Relaxed point defects in HfMgSc2As4 (I4/mmm)

Each is one defect in a periodic cell, named by the atoms that it adds and removes. Nearby atoms may have rearranged, and its site needn't be the most stable one. Unless it was free, the lattice is the bulk crystal's, which may come from another functional.

One interstitial H atom (As16HHf4Mg4Sc8), relaxed in r2SCAN with the lattice free:
33
Lattice="-5.4596 5.4673 0.026 -5.4074 -0.0001 -10.9964 -21.7338 -0.0003 -21.9409" pbc="T T T"
As -24.404 0.035 -27.425
As -27.138 2.753 -27.437
As -21.758 0.035 -24.686
As -24.453 2.772 -24.742
Hf -21.718 0.036 -21.961
As -18.993 0.036 -21.991
Mg -24.451 2.768 -21.929
As -21.722 2.766 -21.95
Sc -18.957 0.035 -19.312
As -16.258 0.035 -19.278
Sc -21.725 2.766 -19.202
As -18.995 2.768 -19.138
Mg -16.254 0.036 -16.529
As -13.597 0.035 -16.479
Hf -13.528 2.693 -16.461
As -16.271 2.786 -16.466
Mg -10.967 0.036 -16.359
Hf -18.988 2.843 -16.435
As -13.586 2.766 -13.772
Sc -13.603 0.036 -13.705
As -10.866 0.035 -13.661
Sc -8.16 0.035 -13.672
Sc -16.316 2.763 -13.703
Hf -10.849 0.036 -10.976
As -8.122 0.036 -10.974
Mg -13.584 2.77 -10.959
As -10.855 2.773 -10.98
Sc -8.124 0.036 -8.256
As -5.386 0.035 -8.295
Sc -10.858 2.772 -8.232
As -8.128 2.771 -8.167
H -3.83 0.038 -6.581
Sc -5.449 2.776 -2.733
